Relaxed structures: P63mc InN(0001)A on P-3m1 Pr2O2Se(0001)

4 cells of InN(0001)A on 3 of Pr2O2Se(0001), with [2-1-10] along [1-100]; the film is strained by −1.5% and −1.5% in the plane and +1.2% along its normal. The learned potential PET-MAD placed the film on the substrate, for up to three pairs of terminations. DFT then relaxed up to 6 Å on each side of the interface, with the rest of the substrate held and the rest of the film rigid, and the same atoms of each slab alone.

The interface (32 In, 32 N, 18 O, 18 Pr and 9 Se atoms), relaxed in r2SCAN+rVV10:
109
Lattice="0 6.9774 0 -6.0426 -3.4887 0 0 0 57.6" pbc="T T F"
O -4.03 2.324 7.281
O -0.002 2.324 7.281
O -2.016 5.813 7.281
Pr -4.031 -2.326 7.843
Pr -2.017 1.162 7.843
Pr -0.003 4.651 7.843
Se -4.029 0.003 9.937
Se -0.001 0.003 9.937
Se -2.015 3.492 9.937
Pr -2.014 -1.163 12.028
Pr -4.028 2.326 12.028
Pr 0 2.326 12.028
O -4.028 -2.326 12.642
O -2.014 1.163 12.642
O 0 4.652 12.642
O -2.014 -1.163 14.419
O -4.028 2.326 14.419
O 0 2.326 14.419
Pr -4.028 -2.326 15.034
Pr -2.014 1.163 15.034
Pr 0 4.652 15.034
Se -4.028 0 17.072
Se 0 0 17.072
Se -2.014 3.489 17.072
Pr -2.014 -1.163 19.11
Pr -4.028 2.326 19.11
Pr 0 2.326 19.11
O -4.028 -2.326 19.724
O -2.014 1.163 19.724
O 0 4.652 19.724
O -2.014 -1.163 21.501
O -4.028 2.326 21.501
O 0 2.326 21.501
Pr -2.012 1.168 22.117
Pr -4.031 4.648 22.117
Pr -0.008 4.657 22.119
Se -4.03 0.001 24.055
Se -0.013 0.047 24.227
Se -2.047 3.484 24.229
Pr -4.228 2.167 26.234
Pr -2.137 -1.078 26.255
Pr -5.984 -0.883 26.257
N -3.949 -0.009 27.208
O -0.322 4.862 27.239
O -0.949 0.95 27.39
O -3.3 3.865 27.359
In -3.692 -0.11 29.279
In -0.704 1.45 29.419
In -3.55 3.473 29.407
In -0.533 5.033 29.354
N -5.706 -0.267 30.074
N -2.707 1.63 30.111
N -5.576 3.287 30.09
N -2.541 5.217 30.093
In -5.666 -0.184 32.233
In -2.601 5.13 32.246
In -2.653 1.607 32.255
In -5.626 3.324 32.253
N -3.657 -0.139 32.982
N -0.629 1.564 32.975
N -3.614 3.38 32.979
N -0.591 5.07 32.98
In -3.634 -0.147 35.134
In -0.613 1.598 35.134
In -3.634 3.342 35.134
In -0.613 5.086 35.134
N -5.649 -0.147 35.867
N -2.627 1.597 35.867
N -5.649 3.342 35.867
N -2.627 5.086 35.867
In -5.648 -0.146 38.03
In -2.627 1.598 38.03
In -5.648 3.342 38.03
In -2.627 5.087 38.03
N -3.633 -0.146 38.762
N -0.612 1.598 38.762
N -3.633 3.343 38.762
N -0.612 5.087 38.762
In -3.634 -0.147 40.925
In -0.613 1.598 40.925
In -3.634 3.342 40.925
In -0.613 5.086 40.925
N -5.649 -0.147 41.657
N -2.627 1.597 41.657
N -5.649 3.342 41.657
N -2.627 5.086 41.657
In -5.648 -0.146 43.82
In -2.627 1.598 43.82
In -5.648 3.342 43.82
In -2.627 5.087 43.82
N -3.633 -0.146 44.552
N -0.612 1.598 44.552
N -3.633 3.343 44.552
N -0.612 5.087 44.552
In -3.634 -0.149 46.697
In -0.603 1.579 46.714
In -3.652 3.339 46.714
In -0.603 5.099 46.713
N -5.634 -0.149 47.431
N -2.633 1.583 47.432
N -5.648 3.339 47.405
N -2.634 5.096 47.432
In -5.85 -0.154 49.589
In -2.526 1.762 49.589
In -5.648 3.332 49.624
In -2.526 4.903 49.587
N -0.596 1.559 50.251
N -3.668 3.332 50.252
N -0.598 5.108 50.256

The strained slab of P63mc InN(0001)A alone (32 In and 32 N atoms), relaxed in r2SCAN+rVV10:
64
Lattice="0 6.9774 0 -6.0426 -3.4887 0 0 0 35.84" pbc="T T F"
N -4.666 1.624 6.765
In -3.745 0.03 7.965
In -3.746 3.219 7.965
In -0.464 5.113 7.965
N -2.652 5.113 8.472
In -0.638 1.624 8.604
N -5.67 -0.116 8.966
N -2.657 1.625 8.967
N -5.671 3.365 8.966
In -2.652 5.114 10.805
In -5.66 -0.098 11.107
In -2.676 1.625 11.107
In -5.661 3.348 11.107
N -3.629 -0.171 11.742
N -3.629 3.421 11.742
N -0.697 5.114 11.742
N -0.637 1.625 11.772
In -3.659 -0.119 13.914
In -0.637 1.625 13.914
In -3.659 3.37 13.914
In -0.637 5.114 13.914
N -5.673 -0.119 14.647
N -2.652 1.625 14.647
N -5.673 3.37 14.647
N -2.652 5.114 14.647
In -5.672 -0.119 16.809
In -2.651 1.626 16.809
In -5.672 3.37 16.809
In -2.651 5.115 16.809
N -3.658 -0.119 17.542
N -0.636 1.626 17.542
N -3.658 3.37 17.542
N -0.636 5.114 17.542
In -3.659 -0.119 19.704
In -0.637 1.625 19.704
In -3.659 3.37 19.704
In -0.637 5.114 19.704
N -5.673 -0.119 20.437
N -2.652 1.625 20.437
N -5.673 3.37 20.437
N -2.652 5.114 20.437
In -5.672 -0.119 22.6
In -2.651 1.626 22.6
In -5.672 3.37 22.6
In -2.651 5.115 22.6
N -3.658 -0.119 23.332
N -0.636 1.626 23.332
N -3.658 3.37 23.332
N -0.636 5.114 23.332
In -3.658 -0.122 25.477
In -0.627 1.607 25.493
In -3.677 3.367 25.493
In -0.627 5.127 25.493
N -5.658 -0.121 26.211
N -2.658 1.611 26.212
N -5.672 3.367 26.185
N -2.658 5.124 26.212
In -5.874 -0.126 28.368
In -2.551 1.79 28.369
In -5.672 3.36 28.404
In -2.551 4.931 28.367
N -0.62 1.586 29.031
N -3.692 3.36 29.032
N -0.623 5.136 29.036

The interface (32 In, 32 N, 18 O, 18 Pr and 9 Se atoms), relaxed in r2SCAN+rVV10:
109
Lattice="0 6.9774 0 -6.0426 -3.4887 0 0 0 60.48" pbc="T T F"
O -4.03 2.324 7.827
O -0.002 2.324 7.827
O -2.016 5.813 7.827
Pr -4.031 -2.326 8.389
Pr -2.017 1.162 8.389
Pr -0.003 4.651 8.389
Se -4.029 0.003 10.483
Se -0.001 0.003 10.483
Se -2.015 3.492 10.483
Pr -2.014 -1.163 12.574
Pr -4.028 2.326 12.574
Pr 0 2.326 12.574
O -4.028 -2.326 13.189
O -2.014 1.163 13.189
O 0 4.652 13.189
O -2.014 -1.163 14.966
O -4.028 2.326 14.966
O 0 2.326 14.966
Pr -4.028 -2.326 15.58
Pr -2.014 1.163 15.58
Pr 0 4.652 15.58
Se -4.028 0 17.618
Se 0 0 17.618
Se -2.014 3.489 17.618
Pr -2.014 -1.163 19.656
Pr -4.028 2.326 19.656
Pr 0 2.326 19.656
O -4.028 -2.326 20.27
O -2.014 1.163 20.27
O 0 4.652 20.27
O -2.014 -1.163 22.047
O -4.028 2.326 22.047
O 0 2.326 22.047
Pr -4.03 -2.326 22.673
Pr -2.014 1.164 22.673
Pr 0.001 4.651 22.673
Se -3.993 -0.017 24.717
Se -2.015 3.526 24.717
Se -0.031 6.956 24.717
Pr -4.026 2.325 26.542
Pr -6.04 -1.165 26.566
O -4.378 -2.516 27.657
O -5.701 0.949 27.656
O -2 1.569 27.652
Pr -2.011 5.798 28.72
In -5.127 0.652 29.681
In -2.03 2.192 29.682
In -4.916 4.106 29.682
N -3.08 0.415 30.209
N -2.852 4.082 30.211
N -0.099 5.938 30.212
N -6.038 -1.171 30.284
In -3.043 0.519 32.371
In -2.958 4.063 32.373
In -0.027 5.854 32.373
In -6.038 -1.172 32.452
N -5.058 0.608 33.109
N -2.027 2.273 33.109
N -4.986 4.067 33.109
N -2.009 5.804 33.147
In -5.031 0.572 35.278
In -2.009 2.316 35.278
In -5.031 4.06 35.278
In -2.009 5.805 35.278
N -6.037 -1.173 36.01
N -3.016 0.572 36.01
N -6.037 2.316 36.01
N -3.016 4.06 36.01
In -6.038 -1.173 38.173
In -3.017 0.571 38.173
In -6.038 2.315 38.173
In -3.017 4.06 38.173
N -5.031 0.571 38.906
N -2.01 2.315 38.906
N -5.031 4.06 38.906
N -2.01 5.804 38.906
In -5.031 0.572 41.068
In -2.009 2.316 41.068
In -5.031 4.06 41.068
In -2.009 5.805 41.068
N -6.037 -1.173 41.801
N -3.016 0.572 41.801
N -6.037 2.316 41.801
N -3.016 4.06 41.801
In -6.038 -1.173 43.963
In -3.017 0.571 43.963
In -6.038 2.315 43.963
In -3.017 4.06 43.963
N -5.031 0.571 44.696
N -2.01 2.315 44.696
N -5.031 4.06 44.696
N -2.01 5.804 44.696
In -5.034 0.565 46.876
In -2.003 2.315 46.876
In -5.033 4.064 46.876
In -2.009 5.802 46.851
N -3.012 0.564 47.538
N -3.012 4.066 47.543
N -0.003 5.804 47.541
N -6.037 -1.174 47.568
In -3.023 0.578 49.734
In -6.027 2.311 49.737
In -3.023 4.047 49.74
In -6.04 -1.178 49.807
N -5.03 0.568 50.276
N -2.013 2.311 50.278
N -5.032 4.053 50.281
N -2.01 5.802 50.44
In -2.004 -1.151 52.635

The strained slab of P63mc InN(0001)A alone (32 In and 32 N atoms), relaxed in r2SCAN+rVV10:
64
Lattice="0 6.9774 0 -6.0426 -3.4887 0 0 0 35.84" pbc="T T F"
In -5.004 0.624 6.512
In -2.068 2.314 6.514
In -4.995 4.011 6.513
N -6.037 -1.173 6.881
N -2.972 0.49 6.856
N -2.964 4.142 6.855
N -0.087 5.809 6.856
In -2.995 0.535 9.025
In -2.994 4.096 9.025
In -0.035 5.806 9.025
In -6.036 -1.173 9.148
N -5.023 0.585 9.773
N -2.022 2.315 9.773
N -5.021 4.048 9.773
N -2.008 5.805 9.816
In -5.028 0.572 11.948
In -2.007 2.317 11.948
In -5.028 4.061 11.948
In -2.007 5.805 11.948
N -6.035 -1.172 12.68
N -3.014 0.572 12.68
N -6.035 2.317 12.68
N -3.014 4.061 12.68
In -6.036 -1.173 14.843
In -3.014 0.572 14.843
In -6.036 2.316 14.843
In -3.014 4.06 14.843
N -5.029 0.572 15.576
N -2.008 2.316 15.576
N -5.029 4.06 15.576
N -2.008 5.805 15.576
In -5.028 0.572 17.738
In -2.007 2.317 17.738
In -5.028 4.061 17.738
In -2.007 5.805 17.738
N -6.035 -1.172 18.471
N -3.014 0.572 18.471
N -6.035 2.317 18.471
N -3.014 4.061 18.471
In -6.036 -1.173 20.633
In -3.014 0.572 20.633
In -6.036 2.316 20.633
In -3.014 4.06 20.633
N -5.029 0.572 21.366
N -2.008 2.316 21.366
N -5.029 4.06 21.366
N -2.008 5.805 21.366
In -5.032 0.566 23.546
In -2.001 2.316 23.546
In -5.031 4.064 23.547
In -2.007 5.803 23.521
N -6.035 -1.173 24.238
N -3.01 0.565 24.209
N -3.01 4.067 24.213
N 0 5.804 24.211
In -3.021 0.578 26.404
In -6.024 2.311 26.407
In -3.021 4.047 26.41
In -6.037 -1.178 26.477
N -5.028 0.568 26.946
N -2.011 2.312 26.948
N -5.029 4.053 26.951
N -2.008 5.803 27.11
In -2.002 -1.15 29.305
